Relaxed surfaces of Cu2HgSnTe2Se2 (C2)

Miller indices refer to the conventional cell with roughly a = 13.4 Å, b = 6.1 Å, c = 6.1 Å, beta = 116.7°. A slab's termination, or an adsorbate's site, needn't be the most stable one. Unless it was free, the lattice is the bulk crystal's, which may come from another functional.

A (100) slab (6 Cu, 3 Hg, 6 Se, 3 Sn and 6 Te atoms), relaxed in r2SCAN+rVV10:
24
Lattice="6.0304 0 0 0 6.0165 0 0 0 32.0842" pbc="T T F"
Te 4.527 1.633 8.282
Cu 0.162 5.899 8.384
Se 1.665 4.239 8.502
Hg 3 0.049 10.044
Sn 0.085 3.012 10.124
Se 1.454 1.514 11.745
Te 4.514 4.498 11.847
Cu 5.98 0.189 13.078
Cu 2.937 2.873 13.062
Te 1.51 4.597 14.328
Se 4.465 1.537 14.372
Sn 3.129 0.058 16.042
Hg 5.942 3.066 16.042
Se 4.465 4.595 17.712
Te 1.51 1.535 17.756
Cu 2.937 3.258 19.022
Cu 5.98 5.942 19.006
Te 4.514 1.634 20.237
Se 1.454 4.618 20.339
Hg 3 0.067 22.04
Sn 0.085 3.12 21.96
Se 1.665 1.893 23.582
Cu 0.162 0.232 23.7
Te 4.527 4.499 23.802

A (100) slab (6 Cu, 3 Hg, 6 Se, 3 Sn and 6 Te atoms), relaxed in r2SCAN+rVV10 with the first 11 atoms held:
24
Lattice="6.0304 0 0 0 6.0165 0 0 0 30.4233" pbc="T T F"
Hg 5.989 2.951 11.413
Sn 3.162 5.959 11.413
Te 1.547 1.416 13.136
Se 4.504 4.481 13.075
Cu 2.99 3.14 14.381
Cu 6.005 5.827 14.381
Te 4.562 1.535 15.626
Se 1.489 4.486 15.687
Hg 2.974 0 17.348
Sn 0.147 3.008 17.348
Se 1.489 1.531 19.01
Te 5.104 3.81 7.205
Se 0.94 1.952 7.324
Cu 3.011 2.785 8.347
Cu 6.004 6.014 8.351
Se 4.468 1.353 9.741
Te 1.607 4.508 9.679
Te 4.549 4.496 19.083
Cu 0.029 0.16 20.337
Cu 2.998 2.849 20.332
Se 4.514 1.475 21.598
Te 1.607 4.597 21.635
Hg 4.994 3.939 22.844
Sn 3.263 0.045 23.479

A (111) slab (6 Cu, 3 Hg, 6 Se, 3 Sn and 6 Te atoms), relaxed in r2SCAN+rVV10 with the first 8 atoms held:
24
Lattice="7.2816 0 0 -0.0592 8.5182 0 0 0 22.3332" pbc="T T F"
Cu 2.423 4.181 10.612
Hg 6.107 6.436 10.695
Cu 2.583 0.15 10.796
Sn 6.215 2.044 10.803
Se 1.442 2.155 11.465
Te 1.509 6.414 11.496
Se 4.817 0.041 11.685
Te 4.739 4.218 11.722
Sn 3.629 6.25 6.647
Te 6.248 2.127 7.948
Hg 3.457 2.209 7.862
Cu 0.016 4.41 7.902
Cu 7.105 8.319 7.859
Se 5.966 6.313 7.968
Se 2.309 4.481 8.223
Te 2.285 8.285 8.22
Cu 4.861 8.482 14.116
Hg 1.458 2.175 14.329
Cu 5.047 4.452 14.269
Sn 1.396 6.371 14.291
Te 4.107 2.199 15.041
Se 3.899 6.447 14.962
Se 0.039 4.353 15.081
Te 7.188 8.509 15.263

A (11-1) slab (6 Cu, 3 Hg, 6 Se, 3 Sn and 6 Te atoms), relaxed in r2SCAN+rVV10 with the first 8 atoms held:
24
Lattice="7.2816 0 0 -2.3465 6.9433 0 0 0 25.0525" pbc="T T F"
Te 5.804 0.971 11.423
Hg 1.206 1.773 11.399
Se 1.087 4.474 11.422
Sn 3.596 5.137 11.532
Cu -0.053 5.147 13.426
Se 4.994 4.258 13.537
Te 2.575 0.751 13.619
Cu 4.891 1.861 13.653
Sn 1.306 1.473 6.933
Te 0.826 4.335 7.101
Se 5.943 1.149 7.2
Hg 3.162 5.601 7.649
Cu 4.717 1.656 9.179
Se 2.479 0.789 9.27
Te 5.022 4.226 9.323
Cu 0.098 5.326 9.364
Se 5.928 0.888 15.612
Te 1.093 4.462 15.603
Sn 1.112 1.683 15.818
Hg 3.878 5.072 15.953
Cu 4.494 1.884 17.182
Cu -0.356 5.559 17.341
Se 2.46 0.852 17.817
Te 5.109 4.094 18.173

A (001) slab (12 Cu, 6 Hg, 12 Se, 6 Sn and 12 Te atoms), relaxed in r2SCAN+rVV10 with the first 22 atoms held:
48
Lattice="7.2816 0 0 -2.2873 10.9782 0 0 0 30.4422" pbc="T T F"
Te 1.02 1.149 11.92
Te 3.517 6.638 11.92
Hg 3.704 1.673 12.527
Hg -1.081 7.162 12.527
Te 0.288 4.795 13.135
Te 2.785 10.284 13.135
Cu 2.604 5.468 14.018
Cu -2.181 10.957 14.018
Se 3.585 3.359 14.638
Se -1.2 8.848 14.638
Sn 6.093 3.692 15.221
Sn 1.309 9.181 15.221
Se 0.209 1.582 15.805
Se 2.706 7.071 15.805
Cu 2.444 2.229 16.425
Cu 4.941 7.718 16.425
Te 3.458 0.04 17.308
Te 5.955 5.529 17.308
Hg 6.142 0.564 17.915
Hg 1.357 6.053 17.915
Te 2.726 3.686 18.522
Te 5.223 9.175 18.522
Te 2.488 0.417 7.54
Te 5.13 5.657 7.721
Hg 4.075 8.001 8.265
Se 1.175 4.285 9.043
Cu 4.315 1.072 9.051
Cu -0.122 6.223 9.191
Se 3.639 10.22 9.293
Sn -0.979 10.415 9.742
Sn 3.544 4.709 9.88
Se 0.277 8.188 10.413
Se 5.109 2.719 10.482
Cu 0.142 3.382 10.979
Cu 2.555 8.843 10.99
Cu 0.218 9.935 19.439
Cu 5.014 4.427 19.466
Se 6.092 2.277 20.009
Se 1.151 7.773 20.017
Sn 3.716 7.838 20.522
Sn 1.269 2.885 20.735
Se 2.831 0.691 21.132
Cu 0.016 6.148 21.282
Cu 5.253 0.607 21.393
Se 5.007 5.82 21.39
Hg -1.364 10.442 22.138
Te 1.216 4.534 22.815
Te 3.526 9.589 22.801
